Relaxed structures: amorphous Ge15Se68.8Te16.1

A learned potential made each cell by melting and quenching, and set its density. DFT then relaxed only the atoms.

A cell of the glass (Ge12Se55Te13), relaxed in r2SCAN-D3:
80
Lattice="13.8058 0 0 0 13.8058 0 0 0 13.8058" pbc="T T T"
Ge 2.17 1.978 0.366
Te 10.122 4.647 0.708
Ge 12.423 2.001 0.935
Se 4.022 0.792 1.247
Ge 0.345 7.478 1.348
Se 9.973 10.781 1.382
Se 2.677 7.76 1.72
Se 6.569 12.465 1.673
Se 8.219 0.378 1.943
Te 3.684 4.621 1.928
Te 5.64 2.704 1.982
Se 0.633 2.005 2.166
Se 13.395 9.57 2.19
Se 8.536 9.217 2.408
Se 2.669 11.707 2.467
Se 10.731 2.178 2.565
Se 11.141 6.24 2.603
Se 13.368 5.651 2.697
Ge 9.762 12.638 2.904
Ge 1.836 9.56 3.055
Se 7.648 4.868 3.153
Se 11.715 0.047 3.381
Ge 7.141 10.907 3.402
Se 6.526 6.814 3.913
Ge 3.843 11.824 4.528
Se 5.36 9.901 4.56
Se 4.907 0.123 4.752
Se 8.643 11.977 4.865
Se 2.8 5.849 4.994
Te 12.262 10.628 5.093
Se 8.768 1.691 5.388
Ge 7.88 3.895 5.367
Te 10.788 8.354 5.42
Ge 5.036 5.938 5.638
Te 2.258 8.87 5.558
Se 12.491 3.279 5.651
Se 5.668 3.7 6.117
Se 12.568 6.756 6.307
Se 2.306 11.411 6.258
Se 9.208 5.379 6.627
Se 13.471 1.417 6.71
Se 11.342 12.127 6.941
Se 5.009 0.111 7.12
Te 2.074 2.079 7.158
Ge 10.822 3.746 7.298
Se 9.489 1.784 7.639
Se 5.405 7.201 7.621
Te 1.748 6.337 7.711
Se 7.062 13.032 7.705
Se 6.567 10.707 8.01
Te 13.344 11.992 8.513
Ge 12.229 6.679 8.68
Se 3.996 5.643 8.755
Se 10.396 8.078 9.263
Se 11.765 4.41 9.355
Te 2.209 2.931 9.748
Se 0.358 7.474 9.713
Se 3.278 12.651 9.669
Se 7.908 10.379 9.861
Se 6.6 4.152 10.029
Se 6.48 1.811 10.23
Se 12.156 11.787 10.704
Ge 3.106 0.813 11.02
Se 9.374 0.966 11.066
Se 2.178 11.082 11.075
Te 11.897 0.495 11.323
Te 6.555 7.395 11.527
Se 10.325 7.408 11.529
Se 3.981 7.781 11.478
Se 6.901 11.824 11.478
Se 5.177 1.318 12.154
Se 6.742 5.015 12.283
Se 8.685 12.875 12.425
Se 11.96 8.698 12.596
Se 1.431 0.317 12.654
Se 0.05 7.307 12.799
Te 3.585 9.93 12.793
Se 12.133 3.839 13.238
Se 2.753 4.145 13.375
Se 12.005 13.628 13.794

A cell of the glass (Ge12Se55Te13), relaxed in r2SCAN-D3:
80
Lattice="13.8058 0 0 0 13.8058 0 0 0 13.8058" pbc="T T T"
Se 7.774 2.761 0.225
Se 7.259 5.085 0.17
Te 11.263 0.92 0.644
Ge 10.073 3.176 0.741
Se 4.804 1.189 0.797
Se 13.782 9.53 0.911
Se 11.647 10.652 1.003
Te 8.857 13.62 1.42
Se 1.008 0.746 1.483
Te 3.472 7.876 1.477
Se 8.264 8.722 1.647
Ge 3.212 0.202 2.216
Se 13.621 6.264 2.288
Se 3.913 5.533 2.471
Te 3.813 11.456 2.454
Se 10.384 9.608 2.627
Se 0.121 4.016 2.738
Se 10.026 4.311 2.87
Se 6.181 12.236 2.914
Se 7.005 8.638 3.576
Se 7.926 6.351 3.806
Se 7.026 2.09 3.891
Se 1.011 7.552 3.936
Se 0.523 11.548 3.882
Se 12.142 12.567 3.865
Se 10.48 2.521 4.329
Se 3.462 0.958 4.459
Ge 2.875 6.189 4.493
Ge 5.709 0.2 4.573
Ge 12.617 3.46 4.682
Se 5.791 3.515 5.357
Se 0.123 1.762 5.713
Se 4.295 7.659 5.73
Se 2.297 4.266 5.812
Se 12.329 5.522 5.906
Te 7.628 5.206 5.999
Se 0.816 10.795 6.045
Te 12.132 13.799 6.067
Se 5.153 11.139 6.302
Se 10.261 10.241 6.604
Se 8.397 8.835 6.703
Ge 0.558 5.258 7.097
Se 1.526 12.745 7.195
Te 6.422 0.609 7.259
Se 7.141 11.951 7.258
Se 11.838 8.799 7.632
Ge 3.559 7.153 7.938
Ge 3.629 11.984 7.942
Se 1.195 7.361 7.994
Se 4.652 5.185 8.728
Te 10.336 5.244 8.828
Se 13.7 3.86 8.929
Se 4.53 0.175 8.956
Se 9.69 0.275 9.047
Se 8.148 8.715 9.036
Se 1.805 2.553 9.221
Ge 10.338 7.822 9.236
Se 11.954 0.618 9.542
Se 2.865 10.354 9.51
Se 4.452 8.651 9.556
Ge 3.175 4.166 10.313
Se 8.292 4.731 10.3
Te 12.882 12.171 10.437
Te 8.293 0.955 11.104
Se 11.043 8.445 11.435
Se 4.764 2.87 11.504
Se 6.711 12.868 11.579
Te 0.04 6.561 11.701
Se 2.699 13.193 11.816
Se 2.254 5.33 12.173
Se 8.895 8.033 12.327
Te 0.678 9.147 12.292
Ge 8.921 5.64 12.404
Se 0.365 12.996 12.404
Se 5.399 9.913 12.588
Ge 3.29 1.505 12.802
Se 11.022 4.836 13.116
Se 5.484 7.831 13.565
Te 7.502 11.462 13.64
Se 1.428 2.587 13.804

A cell of the glass (Ge12Se55Te13), relaxed in r2SCAN-D3:
80
Lattice="13.8058 0 0 0 13.8058 0 0 0 13.8058" pbc="T T T"
Ge 5.66 6.198 0.085
Se 3.436 5.383 0.406
Se 13.741 12.183 0.567
Se 4.962 13.649 0.684
Te 11.032 9.334 1.083
Te 13.015 7.117 1.237
Se 7.301 13.178 1.315
Te 4.144 3.175 1.421
Ge 11.727 13.247 1.417
Se 9.906 11.831 1.686
Te 13.473 3.943 1.845
Se 8.353 2.842 2.082
Se 6.949 5.984 2.07
Te 2.673 9.62 2.06
Ge 6.082 8.194 2.301
Te 0.61 1.556 2.858
Se 7.69 0.767 3.107
Se 7.763 9.452 3.418
Se 12.153 0.567 3.465
Se 4.04 7.956 3.464
Se 13.175 10.841 3.651
Se 4.726 12.313 3.658
Se 5.151 3.693 3.809
Se 9.672 3.699 3.765
Ge 12.835 6.92 3.776
Ge 1.309 9.682 4.246
Se 12.835 4.596 4.284
Se 10.878 7.87 4.784
Se 4.433 1.874 5.028
Te 2.691 12.943 5.02
Se 0.867 7.558 5.142
Ge 11.731 9.994 5.321
Se 6.382 12.176 5.314
Se 6.587 9.84 5.402
Se 9.951 11.574 5.403
Se 8.146 4.16 5.608
Se 2.202 4.665 5.756
Se 7.787 6.402 5.939
Se 2.45 10.683 6.114
Te 4.393 5.911 6.347
Se 2.703 2.616 6.637
Se 10.321 1.29 6.793
Se 13.213 12.428 7.12
Se 8.038 0.895 7.216
Ge 10.853 12.812 7.208
Se 12.845 10.134 7.433
Te 12.216 4.822 7.859
Se 9.003 6.929 8.053
Se 3.146 7.299 8.181
Se 8.349 10.641 8.364
Se 4.452 9.196 8.483
Se 9.825 4.948 8.82
Se 13.135 6.987 8.786
Se 6.442 3.675 9.007
Se 4.87 12.685 8.971
Se 9.972 12.119 9.329
Te 7.679 1.419 9.647
Se 12.918 1.578 9.573
Te 2.563 11.296 9.704
Se 1.965 4.332 9.893
Se 5.796 8.393 10.286
Te 13.389 13.012 10.409
Ge 7.67 9.862 10.51
Se 0.607 9.555 10.615
Ge 0.45 6.025 10.657
Se 5.224 4.253 10.849
Ge 0.446 2.937 11.054
Ge 5.363 12.616 11.241
Se 9.106 8.204 11.396
Se 1.457 7.791 11.907
Se 12.849 4.627 11.986
Se 3.491 11.282 12.041
Se 7.409 11.674 12.022
Se 6.976 5.157 12.238
Te 11.15 9.532 12.193
Se 5.287 0.886 12.403
Se 1.54 1.678 12.71
Ge 13.537 0.13 12.836
Se 11.47 1.06 13.458
Se 5.596 8.604 13.803

A cell of the glass (Ge12Se55Te13), relaxed in r2SCAN-D3:
80
Lattice="13.8058 0 0 0 13.8058 0 0 0 13.8058" pbc="T T T"
Se 3.865 13.157 0.499
Se 12.007 0.215 0.854
Se 2.928 2.878 0.939
Te 10.632 6.002 0.892
Se 1.144 11.265 0.914
Se 5.293 2.798 1.092
Te 6.455 8.901 1.109
Ge 11.488 2.473 1.422
Ge 13.069 9.911 1.4
Se 8.53 12.137 1.384
Ge 10.005 10.306 1.694
Se 9.147 2.2 1.805
Te 3.402 6.351 1.966
Se 13.787 7.675 1.979
Ge 10.016 0.005 2.165
Te 5.348 0.567 2.263
Se 8.761 8.433 2.415
Se 5.697 6.608 2.906
Te 5.141 10.648 3.019
Se 1.926 8.109 3.247
Se 11.768 10.78 3.219
Se 0.756 0.169 3.42
Te 1.649 11.534 3.369
Se 12.61 2.801 3.558
Se 12.445 5.11 3.663
Se 6.227 4.445 4.152
Se 2.784 3.201 4.44
Se 10.46 13.449 4.535
Se 7.03 11.086 4.632
Se 10.346 5.456 4.833
Ge 2.03 1.048 5.211
Se 10.543 7.725 5.226
Se 7.244 0.937 5.444
Se 9.575 1.536 5.519
Se 0.011 9.141 5.774
Se 3.807 13.412 5.906
Te 2.168 4.874 6.167
Se 4.832 8.351 6.164
Ge 6.371 4.438 6.442
Se 13.784 11.302 6.618
Ge 6.437 10.045 6.71
Se 12.115 8.027 6.983
Se 6.309 2.152 7.181
Se 0.811 1.106 7.269
Se 11.872 4.339 7.526
Se 8.001 5.695 7.706
Se 8.524 9.399 7.654
Se 4.294 4.937 7.801
Ge 2.49 13.346 7.894
Ge 4.177 7.38 8.23
Se 1.811 7.592 8.326
Se 1.644 11.175 8.316
Se 5.802 11.656 8.349
Te 9.524 3.883 8.595
Se 9.379 12.965 9.119
Ge 7.923 11.053 9.28
Te 13.239 3.904 9.596
Se 3.352 2.372 9.672
Se 5.617 8.082 9.92
Se 3.285 0.049 10.072
Te 7.101 1.31 10.24
Se 12.802 9.672 10.243
Te 12.91 12.222 10.23
Ge 1.286 7.162 10.622
Se 12.98 6.12 10.81
Se 5.289 3.014 10.876
Se 10.622 12.819 11.127
Se 7.863 10.219 11.476
Te 8.008 5.26 11.655
Se 2.872 5.804 11.673
Se 0.823 9.214 11.74
Ge 4.633 7.373 11.994
Te 6.02 11.841 12.389
Se 7.4 0.182 12.508
Se 9.737 6.91 12.48
Se 2.767 1.168 13.19
Se 6.106 5.906 13.197
Se 4.038 9.226 13.267
Se 11.356 9.877 13.57
Se 12.168 4.149 13.737

A cell of the glass (Ge12Se56Te13), relaxed in r2SCAN-D3:
81
Lattice="13.8632 0 0 0 13.8632 0 0 0 13.8632" pbc="T T T"
Te 12.691 7.926 0.768
Se 2.886 10.724 0.792
Te 1.488 0.651 1.028
Se 10.114 4.731 1.002
Se 5.346 3.503 1.46
Ge 8.202 8.292 1.541
Ge 10.203 11.378 1.6
Se 1.177 7.441 1.689
Se 6.428 9.87 1.673
Ge 5.496 5.856 1.778
Te 13.845 2.842 2.076
Se 12.329 12.276 2.079
Se 8.55 12.85 2.415
Se 1.762 9.57 2.471
Se 7.706 6.285 2.675
Se 9.985 9.281 2.757
Te 11.697 5.221 2.959
Se 3.708 0.432 3.227
Se 9.582 2.047 3.157
Se 3.879 6.476 3.403
Se 5.637 13.176 4.074
Ge 9.837 13.787 4.19
Se 11.92 12.638 4.388
Se 0.391 2.02 4.458
Se 10.263 3.764 4.606
Te 2.893 2.382 4.69
Te 12.567 8.227 4.696
Se 5.578 10.978 4.768
Se 6.159 3.765 4.946
Ge 4.943 5.766 5.394
Se 0.049 6.149 5.358
Se 6.489 7.408 6.159
Se 2.82 8.822 6.169
Se 8.533 13.737 6.178
Se 13.368 9.716 6.567
Se 9.48 10.016 6.796
Se 3.276 5.06 6.962
Ge 4.94 8.841 7.248
Se 5.924 10.977 7.165
Se 1.03 0.21 7.364
Te 6.876 3.329 7.353
Se 11.993 12.897 7.449
Ge 12.942 5.912 7.533
Se 5.002 0.034 7.644
Ge 9.73 12.241 7.57
Se 10.463 3.045 7.837
Se 10.825 6.874 7.846
Ge 2.59 7.149 7.837
Ge 11.436 9.191 7.85
Se 12.734 3.611 8.061
Se 4.873 2.306 8.409
Se 0.661 6.767 9.128
Te 3.238 13.014 9.192
Se 0.396 1.02 9.377
Se 4.267 7.952 9.351
Se 0.007 10.905 9.747
Te 8.372 12.554 9.803
Te 11.911 0.111 9.9
Se 9.545 2.591 9.945
Se 11.698 9.969 10.078
Se 8.161 10.033 10.17
Se 8.036 4.462 10.353
Se 4.802 12.157 11.08
Te 1.646 9.875 11.307
Se 4.167 3.898 11.492
Te 11.551 5.608 11.509
Se 13.357 7.236 12.258
Se 12.443 0.809 12.48
Se 0.818 1.385 12.532
Ge 8.436 10.065 12.518
Se 7.881 4.386 12.663
Se 4.368 13.668 12.802
Se 6.458 0.903 12.945
Ge 5.836 3.179 13.022
Te 3.01 5.621 12.994
Se 10.218 11.522 13.098
Se 8.927 7.855 13.194
Se 1.247 11.601 13.225
Se 11.628 3.805 13.284
Se 6.236 10.517 13.277
Se 4.919 7.109 13.695

A cell of the glass (Ge12Se55Te13), relaxed in r2SCAN-D3:
80
Lattice="13.8058 0 0 0 13.8058 0 0 0 13.8058" pbc="T T T"
Se 10.795 1.792 0.192
Se 8.593 8.005 0.19
Ge 13.794 9.186 0.519
Se 1.485 12.736 0.567
Ge 10.196 9.675 0.754
Se 9.335 11.924 0.929
Ge 12.606 5.291 1.014
Se 4.958 5.284 1.384
Se 0.363 6.997 1.518
Se 6.283 0.784 1.714
Te 3.833 1.577 1.716
Se 0.138 3.412 1.694
Se 0.166 10.843 2.085
Se 7.511 2.72 2.225
Ge 9.431 7.06 2.19
Se 10.602 4.997 2.282
Te 5.267 9.204 2.573
Se 10.702 8.903 2.951
Se 9.763 12.295 3.184
Se 11.884 13.298 3.222
Se 3.708 5.576 3.288
Se 7.671 6.334 3.667
Se 4.607 11.276 3.726
Se 1.141 1.134 3.946
Se 11.17 1.643 4.007
Se 7.836 2.716 4.529
Se 6.696 8.242 4.55
Se 13.387 8.259 4.553
Te 3.981 3.468 4.776
Te 2.151 11.228 4.859
Se 13.625 4.406 5.202
Ge 13.128 2.077 5.256
Te 2.167 8.049 5.262
Se 2.561 13.802 5.453
Se 6.219 4.088 5.701
Se 12.639 10.074 5.776
Te 6.072 0.212 5.88
Se 11.554 5.47 5.852
Te 8.933 10.195 6.587
Se 8.599 0.225 6.718
Se 10.239 3.844 6.862
Se 2.322 9.742 7.103
Se 13.23 12.897 7.294
Se 11.099 9.254 7.431
Se 5.11 12.259 7.396
Se 13.309 1.472 7.53
Te 13.676 6.763 8.076
Se 8.67 12.238 8.148
Se 3.946 6.207 8.268
Te 3.428 1.981 8.367
Ge 11.001 4.292 9.087
Se 13.369 4.46 9.125
Ge 4.405 13.578 9.296
Se 6.772 4.062 9.442
Te 2.124 7.568 9.433
Te 12.501 12.427 9.666
Se 10.039 6.348 9.785
Se 8.191 9.195 9.992
Ge 4.629 4.857 10.124
Se 4.75 10.212 10.084
Se 10.485 2.444 10.419
Te 2.492 11.923 10.375
Se 3.177 3.068 10.667
Ge 8.039 5.567 10.804
Se 0.524 13.751 10.782
Se 6.102 0.062 10.901
Se 6.779 7.586 11.004
Ge 6.018 11.552 11.504
Se 8.32 10.817 11.666
Se 4.306 6.304 12.011
Ge 10.46 3.592 12.515
Se 12.136 5.309 12.531
Se 8.306 4.512 12.924
Se 11.906 9.389 12.905
Se 1.983 9.064 12.983
Ge 2.774 11.312 13.036
Se 2.799 0.855 13.332
Se 3.332 4.775 13.508
Te 13.319 1.776 13.652
Se 5.063 11.412 13.684
